Relaxed point defects in K2PdTe2 (Immm)

Each is one defect in a periodic cell, named by the atoms that it adds and removes. Nearby atoms may have rearranged, and its site needn't be the most stable one. Unless it was free, the lattice is the bulk crystal's, which may come from another functional.

One Te vacancy (K38Pd19Te37, charge +2), relaxed in r2SCAN+rVV10:
94
Lattice="5.0794 -3.9315 -13.9838 -10.1587 0 -11.9861 0 15.726 3.9954" pbc="T T T"
Te -5.084 2.098 -23.978
Pd -5.084 3.873 -21.985
K -2.99 0.11 -21.899
Pd -5.089 11.725 -21.949
Te -5.083 -2.191 -20.138
K -2.014 3.936 -19.971
Te -5.079 5.632 -20.009
Te -5.085 10.026 -19.979
Te -5.077 2.184 -19.944
Te -0.013 -1.745 -17.96
K -7.104 0.003 -17.979
Te -0.008 1.739 -17.965
Pd -5.068 3.946 -17.967
K -3.019 7.829 -18.001
Pd -5.073 11.748 -18.021
K -3.045 0.001 -17.946
Pd 0.001 0.003 -15.952
Te -5.073 2.22 -15.95
K -8.123 3.932 -15.991
K -2.024 3.939 -15.971
Te -5.074 5.724 -15.981
Pd 0 7.862 -15.986
Te -5.076 10.094 -16.037
K -1.993 11.799 -15.931
K -7.075 0.005 -14.013
K -3.027 -0.016 -13.971
K 2.977 0.101 -14.044
Te -0.032 1.762 -13.953
Pd -5.081 3.992 -13.964
Te 0.007 6.105 -13.986
K -7.141 7.838 -13.983
K -2.998 7.848 -13.969
Te 0.007 9.614 -13.982
Pd -5.069 11.804 -14.045
Te 0.031 -1.743 -13.938
Te -5.11 2.222 -11.984
K -2.049 3.943 -11.964
K 2.037 3.91 -11.971
K -8.066 4.048 -12.047
Te -5.052 5.738 -11.965
Pd 0.007 7.857 -11.985
Te -5.068 10.07 -12.05
K -8.131 11.764 -11.958
K 1.991 11.806 -12.001
Te -5.083 13.526 -12.028
Pd -0.002 0.015 -11.949
K -2.017 11.797 -11.94
Te 0.026 -1.752 -9.957
K -7.111 -0.056 -9.993
K -3.037 -0.012 -10.008
Pd -5.086 3.965 -9.979
Te -0.001 6.105 -9.986
K 3.022 7.832 -10.002
K -7.13 7.86 -9.963
K -3.015 7.873 -9.97
Te 0.008 9.612 -9.983
Pd -5.072 11.783 -10.02
K 2.97 0.123 -9.942
Te -0.038 1.758 -9.939
Te -5.12 2.19 -8.007
K -2.07 3.92 -7.98
K 2.018 3.931 -7.984
Te -5.063 5.702 -7.972
Pd 0 7.858 -7.991
Te -5.067 10.038 -8.017
K 2.032 11.74 -7.977
K -8.111 11.761 -7.973
Te -5.084 13.537 -8.025
Pd 0.003 -0.01 -7.948
K -2.033 11.806 -7.946
K -3.07 0.001 -6.024
Te -0.014 1.742 -5.954
Pd -5.1 3.93 -5.985
Te -0.023 6.097 -5.999
K 3.02 7.82 -6.031
K -3.041 7.871 -5.985
Te 0.001 9.601 -5.974
Pd -5.073 11.793 -6.016
K -2.05 3.932 -4.015
Pd -0.022 7.836 -3.998
Te -5.068 10.046 -4.007
K -2.036 11.795 -3.974
Te -5.076 13.541 -4.009
Pd -0.019 0.023 -3.934
K 1.999 11.784 -3.938
Te -0.019 6.08 -2.01
K -3.056 7.848 -1.999
Te -0.016 9.573 -1.978
Te -0.003 14 -1.923
Te -0.005 1.744 -1.833
Pd -0.014 7.811 0.004
K -2.075 11.76 -0.023
Te -0.009 9.581 1.991
Te -0.005 14.018 2.028

One K vacancy (K37Pd19Te38, charge -1), relaxed in r2SCAN+rVV10:
94
Lattice="5.0794 -3.9315 -13.9838 -10.1587 0 -11.9861 0 15.726 3.9954" pbc="T T T"
Te -5.111 -2.226 -23.973
Te -5.108 2.223 -23.981
K -3.002 0.003 -22.279
Pd -5.09 3.959 -21.979
Te -5.073 -2.171 -19.996
Te -5.064 2.173 -20.006
K -2.043 3.922 -19.984
Te -5.07 5.7 -19.961
Te -5.088 10.009 -19.956
K -3.035 0.005 -18.057
Te -0.014 -1.762 -17.964
K -7.111 0.015 -17.98
Te 0.001 1.752 -17.968
Pd -5.065 3.92 -17.988
K -3.042 7.876 -17.966
Pd -5.103 11.765 -17.968
Pd 0.007 -0.002 -15.971
Te -5.052 2.164 -15.994
K -2.036 3.92 -15.968
Te -5.054 5.684 -15.999
Pd 0 7.871 -15.985
K -2.05 11.804 -16.003
Te -5.083 10.024 -15.936
K -8.08 3.928 -15.663
Te 0.028 -1.743 -13.963
K -3.015 0.037 -13.987
K 3.145 -0.002 -13.972
K -7.139 0.073 -13.955
Te 0.051 1.758 -13.983
Pd -5.034 3.93 -13.991
Te 0.006 6.115 -13.988
K -3.049 7.834 -13.963
Te -0.014 9.616 -13.979
Pd -5.081 11.813 -13.981
K -7.143 7.782 -13.928
Pd 0.025 0.018 -11.973
Te -5.057 2.213 -11.981
K -2.019 3.925 -11.983
K 2.042 3.953 -11.976
Te -5.052 5.653 -11.983
Pd -0.002 7.856 -11.982
Te -5.089 10.052 -11.981
K -8.117 11.805 -11.987
K -2.05 11.807 -11.976
K 2.027 11.775 -11.96
Te -5.078 13.572 -11.981
Te 0.002 -1.732 -9.972
K -3.032 0.041 -9.99
K 3.059 0.013 -10.008
K -7.135 0.068 -10.035
Te 0.02 1.774 -9.973
Pd -5.031 3.933 -9.976
Te 0.002 6.1 -9.974
K -7.136 7.795 -10.02
K -3.05 7.833 -9.986
K 3.035 7.848 -9.97
Te -0.017 9.603 -9.981
Pd -5.079 11.807 -9.987
Pd 5.044 11.75 -9.981
Pd 0.014 0.019 -7.972
Te -5.057 2.169 -7.968
K -2.037 3.927 -7.974
Te -5.055 5.69 -7.968
Pd -0.002 7.854 -7.977
Te -5.074 10.042 -7.995
K -8.117 11.798 -7.984
K -2.04 11.816 -7.985
K 2.034 11.779 -7.983
Te -5.077 13.565 -7.991
K 2.059 3.932 -7.908
K -3.026 0.01 -5.972
Te 0.022 1.762 -5.955
Pd -5.078 3.93 -5.981
Te 0.001 6.101 -5.964
K -3.031 7.859 -5.977
Te -0.006 9.633 -6.009
Pd -5.076 11.799 -5.995
K 3.025 7.854 -5.95
Pd -0.012 -0.03 -3.985
K -2.044 3.917 -3.967
Pd -0.033 7.884 -3.992
Te -5.08 10.047 -3.996
K -2.033 11.805 -3.999
K 2.052 11.793 -4.004
Te -5.075 13.56 -4.005
Te -0.038 1.708 -1.983
Te -0.04 6.149 -1.986
K -3.044 7.877 -1.994
Te -0.003 9.644 -2.011
Te 0.011 13.961 -2.011
Pd -0.025 7.903 -0.001
K -2.038 11.802 -0.008
Te 0.001 9.649 2.002
Te -0.012 13.94 1.998
